Relaxed structures from a DFT study of V on Si's site at the antiphase boundary on (110) in SiC (F-43m)

They can include metastable forms and reference structures, such as a clean host or a free molecule. Learned potentials proposed many of the starting structures, and made any amorphous part.

A guest at one site (C176Si175V, charge +1), relaxed in r2SCAN:
352
Lattice="6.1609 -8.7129 0 6.1609 8.7129 0 0 0 34.0665" pbc="T T T"
Si 4.617 -6.331 0.663
Si 7.701 -6.313 0.654
C 6.159 -5.239 0.674
Si 1.54 -1.976 0.667
Si 4.624 -1.974 0.662
Si 7.701 -1.97 0.66
Si 10.779 -1.974 0.662
C 3.081 -0.884 0.679
C 6.161 -0.884 0.676
C 9.241 -0.884 0.676
Si 4.625 2.382 0.663
Si 7.701 2.382 0.665
C 3.083 3.474 0.674
C 6.161 3.473 0.678
C 9.241 3.473 0.678
C 6.161 7.829 0.679
Si 6.139 -8.521 2.224
Si 3.079 -4.152 2.217
Si 6.163 -4.138 2.197
Si 9.24 -4.138 2.197
C 4.62 -3.061 2.203
C 7.701 -3.059 2.204
Si 3.103 0.192 2.224
Si 6.167 0.203 2.217
Si 9.235 0.203 2.217
C 1.54 1.275 2.191
C 4.625 1.293 2.205
C 7.701 1.295 2.205
C 10.778 1.293 2.205
Si 6.162 4.561 2.217
C 4.621 5.651 2.203
C 7.701 5.651 2.206
Si 4.598 -6.346 3.739
Si 1.54 -1.981 3.739
Si 4.627 -1.979 3.738
Si 7.701 -1.972 3.739
Si 10.775 -1.979 3.738
Si 4.644 2.367 3.739
Si 7.701 2.378 3.738
V 7.701 -6.32 3.757
C 6.124 -5.218 3.779
C 3.084 -0.893 3.775
C 6.162 -0.887 3.775
C 9.241 -0.887 3.775
C 3.117 3.495 3.779
C 6.165 3.471 3.775
C 9.238 3.471 3.775
C 6.158 7.819 3.775
Si 6.133 -8.526 5.328
Si 3.079 -4.149 5.332
C 4.618 -3.061 5.256
C 7.701 -3.06 5.257
Si 3.109 0.187 5.328
Si 6.168 0.206 5.331
Si 9.235 0.206 5.331
C 1.54 1.255 5.285
C 4.625 1.29 5.256
C 7.701 1.292 5.254
C 10.778 1.29 5.256
Si 6.163 4.564 5.332
C 7.701 5.648 5.253
C 4.623 5.652 5.256
Si 6.16 -4.129 5.351
Si 9.243 -4.13 5.351
Si 4.616 -6.342 6.785
Si 7.701 -6.318 6.79
Si 1.54 -1.99 6.783
Si 4.626 -1.985 6.787
Si 7.701 -1.98 6.789
Si 10.777 -1.985 6.787
Si 4.626 2.371 6.785
Si 7.701 2.372 6.783
C 6.157 -5.244 6.912
C 3.081 -0.895 6.914
C 6.161 -0.888 6.911
C 9.241 -0.888 6.911
C 3.084 3.469 6.912
C 6.161 3.468 6.908
C 9.241 3.468 6.908
C 6.16 7.818 6.914
C 6.16 -4.556 8.397
C 3.08 -0.199 8.389
C 6.161 -0.2 8.396
C 9.241 -0.2 8.396
C 3.081 4.157 8.397
C 6.161 4.155 8.395
C 9.241 4.155 8.395
C 6.161 8.513 8.389
Si 4.618 -3.465 8.534
Si 7.701 -3.462 8.534
Si 1.54 0.884 8.531
Si 4.623 0.892 8.532
Si 7.701 0.893 8.531
Si 10.779 0.892 8.532
Si 4.623 5.248 8.534
Si 7.701 5.247 8.532
Si 6.159 -5.657 9.982
C 4.62 -2.381 10.049
Si 3.08 -1.301 9.982
Si 6.161 -1.3 9.982
Si 9.241 -1.3 9.982
C 1.54 1.974 10.042
C 4.621 1.974 10.049
C 10.782 1.974 10.049
Si 3.083 3.056 9.982
Si 6.162 3.055 9.982
Si 9.241 3.055 9.982
C 4.621 6.332 10.049
C 7.701 6.331 10.048
Si 6.162 7.412 9.982
C 7.701 -2.382 10.051
C 7.701 1.974 10.05
C 6.161 -4.56 11.526
C 3.08 -0.203 11.526
C 6.161 -0.204 11.527
C 9.241 -0.204 11.527
C 3.081 4.153 11.526
C 6.161 4.153 11.527
C 9.241 4.153 11.527
C 6.161 8.509 11.526
Si 4.62 -3.473 11.569
Si 7.701 -3.474 11.569
Si 1.54 0.882 11.567
Si 4.621 0.883 11.569
Si 7.701 0.883 11.569
Si 10.781 0.883 11.569
Si 4.621 5.239 11.569
Si 7.701 5.239 11.568
Si 6.161 -5.654 13.084
C 4.621 -2.385 13.096
C 7.701 -2.385 13.096
Si 3.08 -1.298 13.085
Si 6.161 -1.297 13.085
Si 9.241 -1.297 13.085
C 1.54 1.972 13.093
C 4.621 1.972 13.096
C 7.701 1.972 13.096
C 10.782 1.972 13.096
Si 3.081 3.059 13.085
Si 6.161 3.059 13.085
Si 9.241 3.059 13.085
C 4.621 6.328 13.096
C 7.701 6.328 13.095
Si 6.161 7.415 13.085
C 6.161 -4.562 14.623
Si 4.621 -3.473 14.634
Si 7.701 -3.473 14.635
C 3.081 -0.206 14.623
C 6.161 -0.206 14.623
C 9.241 -0.206 14.623
Si 1.54 0.883 14.633
Si 4.621 0.883 14.634
Si 7.701 0.883 14.635
Si 10.782 0.883 14.634
C 3.081 4.151 14.623
C 6.161 4.151 14.623
C 9.241 4.151 14.623
Si 4.621 5.24 14.634
Si 7.701 5.24 14.634
C 6.161 8.507 14.623
Si 6.161 -5.653 16.17
C 4.621 -2.385 16.167
C 7.701 -2.385 16.167
Si 3.081 -1.296 16.17
Si 6.161 -1.296 16.171
Si 9.241 -1.296 16.171
C 1.54 1.972 16.166
C 4.621 1.972 16.167
C 7.701 1.972 16.167
C 10.782 1.972 16.167
Si 3.081 3.06 16.17
Si 6.161 3.06 16.171
Si 9.241 3.06 16.171
C 4.621 6.328 16.167
C 7.701 6.328 16.167
Si 6.161 7.417 16.17
C 6.161 -4.562 17.711
Si 4.621 -3.473 17.707
Si 7.701 -3.473 17.707
C 3.081 -0.206 17.711
C 6.161 -0.206 17.711
C 9.241 -0.206 17.711
Si 1.54 0.883 17.706
Si 4.621 0.883 17.707
Si 7.701 0.883 17.707
Si 10.782 0.883 17.707
C 3.081 4.15 17.711
C 6.161 4.151 17.711
C 9.241 4.151 17.711
Si 4.621 5.24 17.707
Si 7.701 5.24 17.707
C 6.161 8.507 17.711
C 4.621 -2.385 19.239
C 7.701 -2.385 19.239
C 1.54 1.972 19.238
C 4.621 1.972 19.239
C 7.701 1.972 19.239
C 10.782 1.972 19.239
C 4.621 6.328 19.239
C 7.701 6.328 19.239
Si 6.161 -5.654 19.256
Si 3.081 -1.297 19.257
Si 6.161 -1.297 19.257
Si 9.241 -1.297 19.257
Si 3.081 3.059 19.256
Si 6.161 3.059 19.257
Si 9.241 3.059 19.257
Si 6.161 7.415 19.256
C 6.161 -4.561 20.808
Si 4.621 -3.474 20.772
Si 7.701 -3.474 20.772
C 3.081 -0.204 20.808
C 6.161 -0.204 20.808
C 9.241 -0.204 20.808
Si 1.54 0.882 20.772
Si 4.621 0.882 20.772
Si 7.701 0.882 20.772
Si 10.782 0.882 20.772
C 3.081 4.152 20.808
C 6.161 4.152 20.808
C 9.241 4.152 20.808
Si 4.621 5.239 20.772
Si 7.701 5.239 20.772
C 6.161 8.509 20.808
C 4.621 -2.382 22.285
C 7.701 -2.382 22.285
C 1.54 1.974 22.285
C 4.621 1.974 22.285
C 7.701 1.974 22.285
C 10.782 1.974 22.285
C 4.621 6.331 22.285
C 7.701 6.331 22.285
Si 6.161 -5.657 22.359
Si 3.081 -1.301 22.359
Si 6.161 -1.301 22.359
Si 9.241 -1.301 22.359
Si 3.081 3.056 22.359
Si 6.161 3.056 22.359
Si 9.241 3.056 22.359
Si 6.161 7.412 22.359
Si 4.621 -3.464 23.808
Si 7.701 -3.464 23.808
Si 1.54 0.893 23.808
Si 4.621 0.893 23.808
Si 7.701 0.893 23.808
Si 10.782 0.893 23.808
Si 4.621 5.249 23.808
Si 7.701 5.249 23.808
C 6.161 -4.557 23.94
C 3.081 -0.2 23.94
C 6.161 -0.2 23.94
C 9.241 -0.2 23.94
C 3.081 4.156 23.94
C 6.161 4.156 23.94
C 9.241 4.156 23.94
C 6.161 8.513 23.94
C 6.161 -5.244 25.426
C 3.081 -0.887 25.427
C 6.161 -0.887 25.426
C 9.241 -0.887 25.426
C 3.081 3.469 25.426
C 6.161 3.469 25.426
C 9.241 3.469 25.426
C 6.161 7.826 25.427
Si 4.621 -6.337 25.554
Si 7.701 -6.337 25.554
Si 1.54 -1.981 25.554
Si 4.621 -1.981 25.554
Si 7.701 -1.981 25.554
Si 10.782 -1.981 25.554
Si 4.621 2.376 25.554
Si 7.701 2.376 25.554
Si 6.161 -8.5 27.003
Si 3.08 -4.143 27.003
Si 6.161 -4.143 27.003
Si 9.242 -4.143 27.003
Si 3.081 0.213 27.003
Si 6.161 0.213 27.003
Si 9.241 0.213 27.003
Si 6.161 4.57 27.003
C 4.621 -3.062 27.081
C 7.701 -3.062 27.081
C 1.54 1.294 27.082
C 4.621 1.294 27.081
C 7.701 1.294 27.081
C 10.782 1.294 27.081
C 4.621 5.651 27.081
C 7.701 5.651 27.082
Si 4.621 -6.327 28.59
Si 7.701 -6.326 28.59
C 6.161 -5.24 28.559
Si 1.54 -1.97 28.591
Si 4.621 -1.97 28.59
Si 7.701 -1.97 28.589
Si 10.782 -1.97 28.59
C 3.08 -0.883 28.56
C 6.161 -0.884 28.559
C 9.242 -0.884 28.559
Si 4.621 2.386 28.59
Si 7.701 2.386 28.59
C 3.081 3.473 28.559
C 6.161 3.473 28.559
C 9.241 3.473 28.559
C 6.161 7.829 28.56
Si 6.161 -8.503 30.106
Si 3.08 -4.147 30.106
Si 6.161 -4.146 30.104
Si 9.242 -4.146 30.104
C 4.62 -3.059 30.128
C 7.701 -3.06 30.127
Si 3.081 0.209 30.106
Si 6.161 0.209 30.105
Si 9.241 0.209 30.105
C 1.54 1.297 30.129
C 4.621 1.297 30.128
C 7.701 1.297 30.128
C 10.782 1.297 30.128
Si 6.161 4.566 30.106
C 4.621 5.654 30.128
C 7.701 5.654 30.129
Si 4.62 -6.328 31.656
Si 7.701 -6.326 31.654
C 6.161 -5.239 31.654
Si 1.54 -1.972 31.657
Si 4.621 -1.971 31.655
Si 7.701 -1.971 31.654
Si 10.782 -1.971 31.655
C 3.08 -0.882 31.657
C 6.161 -0.882 31.655
C 9.242 -0.882 31.655
Si 4.622 2.385 31.656
Si 7.701 2.384 31.656
C 3.081 3.474 31.654
C 6.161 3.474 31.656
C 9.241 3.474 31.656
C 6.162 7.831 31.657
Si 6.159 -8.505 33.194
Si 3.08 -4.15 33.193
Si 6.16 -4.146 33.187
Si 9.243 -4.146 33.187
C 4.62 -3.06 33.199
C 7.701 -3.061 33.198
Si 3.082 0.208 33.194
Si 6.162 0.207 33.192
Si 9.241 0.207 33.192
C 1.54 1.296 33.203
C 4.621 1.296 33.2
C 7.701 1.296 33.2
C 10.782 1.296 33.2
Si 6.162 4.563 33.193
C 4.622 5.653 33.199
C 7.701 5.653 33.201

A guest at one site (C176Si175V, charge +1), relaxed in r2SCAN:
352
Lattice="6.1609 -8.7129 0 6.1609 8.7129 0 0 0 34.0665" pbc="T T T"
Si 4.624 -6.317 0.644
Si 7.698 -6.317 0.644
C 6.161 7.811 0.648
C 6.161 -5.236 0.675
Si 1.564 -1.99 0.669
Si 4.627 -1.978 0.666
Si 7.695 -1.978 0.666
Si 10.758 -1.99 0.669
C 3.084 -0.886 0.676
C 6.161 -0.884 0.677
C 9.237 -0.886 0.676
Si 4.622 2.38 0.666
Si 7.7 2.38 0.666
C 3.081 3.472 0.676
C 6.161 3.472 0.679
C 9.241 3.472 0.676
V 6.161 -8.512 2.224
Si 3.087 -4.155 2.222
Si 9.235 -4.155 2.222
Si 6.161 -4.147 2.222
C 4.621 -3.063 2.206
C 7.7 -3.063 2.206
Si 3.102 0.187 2.222
Si 6.161 0.2 2.222
Si 9.22 0.187 2.222
C 1.565 1.312 2.204
C 4.622 1.295 2.206
C 7.7 1.295 2.206
C 10.757 1.312 2.204
Si 6.161 4.556 2.223
C 4.619 5.646 2.206
C 7.703 5.646 2.206
Si 1.563 -1.988 3.74
Si 4.627 -1.977 3.744
Si 7.695 -1.978 3.744
Si 10.759 -1.988 3.74
Si 4.622 2.381 3.745
Si 7.7 2.381 3.745
Si 4.624 -6.316 3.766
Si 7.698 -6.316 3.766
C 6.161 -5.238 3.778
C 3.085 -0.887 3.777
C 6.161 -0.886 3.776
C 9.237 -0.887 3.778
C 3.081 3.471 3.777
C 6.161 3.47 3.775
C 9.241 3.471 3.777
C 6.161 7.807 3.81
Si 3.084 -4.146 5.338
Si 6.161 -4.141 5.34
Si 9.238 -4.146 5.338
C 4.621 -3.064 5.256
C 7.701 -3.064 5.256
Si 3.085 0.21 5.337
Si 6.161 0.209 5.334
Si 9.237 0.21 5.337
C 1.542 1.292 5.26
C 4.621 1.292 5.254
C 7.701 1.292 5.254
C 10.78 1.292 5.26
Si 6.161 4.564 5.333
C 4.621 5.648 5.257
C 7.701 5.648 5.257
Si 6.161 -8.489 5.358
Si 4.619 -6.336 6.793
Si 7.703 -6.336 6.793
Si 1.542 -1.984 6.787
Si 4.621 -1.982 6.787
Si 7.7 -1.982 6.787
Si 10.779 -1.984 6.788
Si 4.622 2.373 6.786
Si 7.7 2.373 6.786
C 6.161 -5.244 6.911
C 3.08 -0.888 6.91
C 6.161 -0.888 6.91
C 9.241 -0.888 6.91
C 3.082 3.469 6.912
C 6.161 3.469 6.909
C 9.24 3.469 6.912
C 6.161 7.822 6.918
C 6.161 -4.556 8.397
C 3.081 -0.2 8.396
C 6.161 -0.201 8.396
C 9.241 -0.2 8.396
C 3.081 4.156 8.397
C 6.161 4.156 8.395
C 9.241 4.156 8.397
C 6.161 8.514 8.399
Si 4.621 -3.464 8.533
Si 7.701 -3.464 8.533
Si 1.541 0.891 8.536
Si 4.621 0.892 8.532
Si 7.7 0.892 8.533
Si 10.78 0.891 8.536
Si 4.621 5.247 8.533
Si 7.701 5.247 8.533
Si 6.161 -5.657 9.983
Si 3.081 -1.301 9.983
Si 6.161 -1.3 9.982
Si 9.241 -1.301 9.983
Si 3.081 3.056 9.983
Si 6.161 3.055 9.982
Si 9.241 3.056 9.983
Si 6.161 7.411 9.984
C 4.621 -2.382 10.051
C 7.701 -2.382 10.051
C 1.54 1.975 10.052
C 4.621 1.974 10.051
C 7.701 1.974 10.051
C 10.782 1.975 10.052
C 4.621 6.331 10.05
C 7.701 6.331 10.05
C 6.161 -4.56 11.529
C 3.08 -0.204 11.528
C 6.161 -0.204 11.528
C 9.241 -0.204 11.528
C 3.08 4.153 11.528
C 6.161 4.153 11.528
C 9.241 4.153 11.528
C 6.161 8.509 11.529
Si 4.621 -3.474 11.569
Si 7.701 -3.474 11.569
Si 1.54 0.883 11.57
Si 4.621 0.883 11.569
Si 7.701 0.883 11.569
Si 10.781 0.883 11.57
Si 4.621 5.239 11.569
Si 7.701 5.239 11.569
Si 6.161 -5.654 13.085
C 4.621 -2.385 13.097
C 7.701 -2.385 13.097
Si 3.08 -1.297 13.085
Si 6.161 -1.297 13.085
Si 9.241 -1.297 13.085
C 1.54 1.972 13.097
C 4.621 1.972 13.097
C 7.701 1.972 13.097
C 10.782 1.972 13.097
Si 3.081 3.059 13.085
Si 6.161 3.059 13.085
Si 9.241 3.059 13.085
C 4.621 6.328 13.097
C 7.701 6.328 13.097
Si 6.161 7.415 13.085
C 6.161 -4.562 14.624
Si 4.621 -3.473 14.634
Si 7.701 -3.473 14.634
C 3.08 -0.206 14.624
C 6.161 -0.206 14.624
C 9.241 -0.206 14.624
Si 1.54 0.883 14.634
Si 4.621 0.883 14.634
Si 7.701 0.883 14.634
Si 10.782 0.883 14.634
C 3.08 4.151 14.624
C 6.161 4.151 14.624
C 9.241 4.151 14.624
Si 4.621 5.24 14.634
Si 7.701 5.24 14.634
C 6.161 8.507 14.624
Si 6.161 -5.653 16.17
C 4.621 -2.384 16.168
C 7.701 -2.384 16.168
Si 3.08 -1.296 16.17
Si 6.161 -1.296 16.17
Si 9.241 -1.296 16.17
C 1.54 1.972 16.168
C 4.621 1.972 16.168
C 7.701 1.972 16.168
C 10.782 1.972 16.168
Si 3.08 3.06 16.17
Si 6.161 3.06 16.17
Si 9.241 3.06 16.17
C 4.621 6.328 16.168
C 7.701 6.328 16.168
Si 6.161 7.417 16.17
C 6.161 -4.562 17.712
Si 4.621 -3.473 17.706
Si 7.701 -3.473 17.706
C 3.08 -0.206 17.712
C 6.161 -0.206 17.712
C 9.241 -0.206 17.712
Si 1.54 0.883 17.706
Si 4.621 0.883 17.706
Si 7.701 0.883 17.706
Si 10.782 0.883 17.706
C 3.08 4.151 17.712
C 6.161 4.151 17.712
C 9.241 4.151 17.712
Si 4.621 5.24 17.706
Si 7.701 5.24 17.706
C 6.161 8.507 17.712
C 4.621 -2.384 19.239
C 7.701 -2.385 19.239
C 1.54 1.972 19.239
C 4.621 1.972 19.239
C 7.701 1.972 19.239
C 10.782 1.972 19.239
C 4.621 6.328 19.239
C 7.701 6.328 19.239
Si 6.161 -5.654 19.256
Si 3.08 -1.297 19.256
Si 6.161 -1.297 19.256
Si 9.241 -1.297 19.256
Si 3.08 3.059 19.256
Si 6.161 3.059 19.256
Si 9.241 3.059 19.256
Si 6.161 7.416 19.256
C 6.161 -4.56 20.808
Si 4.621 -3.474 20.771
Si 7.701 -3.474 20.771
C 3.08 -0.204 20.808
C 6.161 -0.204 20.808
C 9.241 -0.204 20.808
Si 1.54 0.883 20.771
Si 4.621 0.883 20.771
Si 7.701 0.883 20.771
Si 10.782 0.883 20.771
C 3.08 4.153 20.808
C 6.161 4.153 20.808
C 9.241 4.153 20.808
Si 4.621 5.239 20.771
Si 7.701 5.239 20.771
C 6.161 8.509 20.808
C 4.621 -2.382 22.285
C 7.701 -2.382 22.285
C 1.54 1.975 22.285
C 4.621 1.975 22.285
C 7.701 1.975 22.285
C 10.782 1.975 22.285
C 4.621 6.331 22.285
C 7.701 6.331 22.285
Si 6.161 -5.657 22.357
Si 3.08 -1.3 22.358
Si 6.161 -1.3 22.358
Si 9.241 -1.3 22.358
Si 3.08 3.056 22.358
Si 6.161 3.056 22.358
Si 9.241 3.056 22.358
Si 6.161 7.412 22.358
Si 4.621 -3.463 23.806
Si 7.701 -3.463 23.806
Si 1.54 0.893 23.806
Si 4.621 0.893 23.807
Si 7.701 0.893 23.807
Si 10.782 0.893 23.806
Si 4.621 5.249 23.807
Si 7.701 5.249 23.807
C 6.161 -4.556 23.939
C 3.08 -0.2 23.94
C 6.161 -0.2 23.94
C 9.241 -0.2 23.94
C 3.08 4.157 23.94
C 6.161 4.157 23.94
C 9.241 4.157 23.94
C 6.161 8.513 23.94
C 6.161 -5.243 25.425
C 3.08 -0.887 25.426
C 6.161 -0.887 25.426
C 9.241 -0.887 25.426
C 3.08 3.47 25.426
C 6.161 3.47 25.426
C 9.241 3.47 25.426
C 6.161 7.826 25.425
Si 4.621 -6.337 25.551
Si 7.701 -6.337 25.551
Si 1.54 -1.981 25.552
Si 4.621 -1.981 25.552
Si 7.701 -1.981 25.552
Si 10.781 -1.981 25.552
Si 4.621 2.376 25.552
Si 7.701 2.376 25.552
Si 6.161 -8.499 27
Si 3.08 -4.143 27.001
Si 6.161 -4.143 27
Si 9.241 -4.143 27.001
Si 3.081 0.213 27.001
Si 6.161 0.213 27.001
Si 9.241 0.213 27.001
Si 6.161 4.57 27.001
C 4.621 -3.062 27.08
C 7.701 -3.062 27.08
C 1.54 1.294 27.08
C 4.621 1.294 27.081
C 7.701 1.294 27.081
C 10.781 1.294 27.08
C 4.621 5.651 27.081
C 7.701 5.651 27.081
Si 4.62 -6.326 28.586
Si 7.701 -6.326 28.586
C 6.161 -5.24 28.557
Si 1.54 -1.97 28.588
Si 4.621 -1.97 28.588
Si 7.701 -1.97 28.588
Si 10.781 -1.97 28.588
C 3.08 -0.884 28.558
C 6.161 -0.883 28.558
C 9.241 -0.884 28.558
Si 4.621 2.386 28.588
Si 7.701 2.386 28.588
C 3.081 3.473 28.558
C 6.161 3.473 28.559
C 9.241 3.473 28.558
C 6.161 7.829 28.557
Si 6.161 -8.501 30.098
Si 3.08 -4.146 30.103
Si 6.161 -4.146 30.102
Si 9.241 -4.146 30.103
C 4.62 -3.059 30.127
C 7.701 -3.06 30.127
Si 3.081 0.209 30.103
Si 6.161 0.209 30.104
Si 9.24 0.209 30.103
C 1.54 1.297 30.125
C 4.621 1.297 30.127
C 7.701 1.297 30.127
C 10.781 1.297 30.125
Si 6.161 4.565 30.105
C 4.621 5.653 30.128
C 7.701 5.653 30.128
Si 4.619 -6.325 31.648
Si 7.703 -6.325 31.648
C 6.161 -5.239 31.653
Si 1.542 -1.972 31.654
Si 4.621 -1.972 31.654
Si 7.7 -1.972 31.654
Si 10.779 -1.972 31.654
C 3.08 -0.883 31.655
C 6.161 -0.883 31.655
C 9.241 -0.883 31.655
Si 4.621 2.383 31.655
Si 7.7 2.383 31.655
C 3.081 3.474 31.653
C 6.161 3.474 31.656
C 9.24 3.474 31.653
C 6.161 7.83 31.651
Si 6.161 -8.489 33.171
Si 3.084 -4.151 33.19
Si 9.238 -4.151 33.19
Si 6.161 -4.146 33.187
C 4.621 -3.061 33.197
C 7.701 -3.061 33.197
Si 3.085 0.206 33.191
Si 6.161 0.205 33.194
Si 9.237 0.206 33.191
C 1.542 1.297 33.194
C 4.621 1.295 33.199
C 7.701 1.295 33.199
C 10.78 1.297 33.194
Si 6.161 4.559 33.195
C 4.62 5.65 33.198
C 7.702 5.65 33.198
